Relaxed surfaces of NaZr2N3 (P-3m1)

Miller indices refer to the conventional cell with roughly a = 3.3 Å, c = 8.3 Å. A slab's termination, or an adsorbate's site, needn't be the most stable one. Unless it was free, the lattice is the bulk crystal's, which may come from another functional.

A (10-12) slab (15 N, 5 Na and 10 Zr atoms), relaxed in r2SCAN:
30
Lattice="3.2779 0 0 0 10.0887 0 0 0 24.804" pbc="T T F"
Na 0 6.836 7.52
N 1.639 4.849 7.566
N 1.639 1.782 7.819
Zr 0 3.646 7.782
Zr 0 0.241 7.894
N 1.639 8.921 7.926
N 0 3.363 9.889
N 0 0.251 10.006
Na 1.639 5.325 10.03
Zr 1.639 8.569 9.992
Zr 1.639 2.042 10.09
N 0 7.27 10.278
N 1.639 1.69 12.186
Zr 0 0.355 12.42
Na 0 3.699 12.402
Zr 0 7.042 12.384
N 1.639 8.743 12.402
N 1.639 5.707 12.618
N 0 0.128 14.526
Zr 1.639 5.355 14.714
Na 1.639 2.072 14.774
N 0 7.147 14.798
Zr 1.639 8.917 14.812
N 0 4.034 14.915
Zr 0 7.156 16.91
N 1.639 8.565 16.878
Zr 0 3.752 17.022
N 1.639 5.615 16.985
N 1.639 2.548 17.238
Na 0 0.561 17.284

A (10-13) slab (36 N, 12 Na and 24 Zr atoms), relaxed in r2SCAN:
72
Lattice="6.5558 0 0 1.639 11.9195 0 0 0 26.9169" pbc="T T F"
Na 6.556 0.398 7.391
N 1.607 2.003 8.113
N 4.949 2.003 8.113
Zr 3.279 3.325 8.35
Zr 6.555 3.4 8.391
N 1.649 4.895 8.604
N 4.907 4.895 8.602
Zr 3.278 6.686 8.943
Zr 6.556 6.701 8.946
N 1.64 7.931 8.963
N 4.916 7.921 8.982
Na 3.308 9.779 9.414
Na 6.525 9.785 9.415
Zr 1.652 1.178 10.038
Zr 4.904 1.177 10.04
N 1.64 11.758 10.006
N 4.916 11.761 10.084
N 3.278 2.913 10.416
N 6.556 2.942 10.445
Zr 1.64 4.663 10.883
Zr 4.916 4.663 10.884
N 3.277 6 10.95
N 6.557 6.001 10.951
Na 1.641 7.903 11.491
Na 4.915 7.896 11.499
N 3.274 9.779 12.097
N 6.56 9.78 12.101
Zr 1.642 11.13 12.075
Zr 4.914 11.133 12.097
N 1.632 0.877 12.435
N 4.924 0.879 12.426
Zr 3.277 2.535 12.811
Zr 6.557 2.534 12.802
N 1.642 3.894 12.855
N 4.914 3.894 12.855
Na 3.276 5.834 13.459
Na 6.557 5.836 13.458
N 1.636 7.775 14.062
N 4.92 7.776 14.062
Zr 3.277 9.135 14.115
Zr 6.557 9.135 14.106
N 1.646 10.793 14.482
N 4.91 10.791 14.491
Zr 1.636 0.54 14.842
Zr 4.92 0.537 14.82
N 3.274 1.89 14.816
N 6.56 1.891 14.82
Na 1.637 3.767 15.425
Na 4.919 3.774 15.418
N 3.277 5.669 15.966
N 6.556 5.669 15.967
Zr 1.638 7.007 16.034
Zr 4.917 7.006 16.033
N 3.278 8.728 16.471
N 6.556 8.757 16.501
N 6.556 11.828 16.833
Zr 1.626 10.491 16.879
Zr 4.93 10.492 16.877
N 3.277 11.831 16.91
Na 3.309 1.885 17.502
Na 6.526 1.891 17.503
N 4.918 3.748 17.935
N 1.638 3.739 17.954
Zr 3.278 4.969 17.971
Zr 6.556 4.984 17.974
N 1.629 6.775 18.313
N 4.927 6.774 18.315
Zr 3.278 8.27 18.526
Zr 6.555 8.345 18.567
N 1.671 9.667 18.804
N 4.884 9.666 18.804
Na 3.278 11.272 19.526
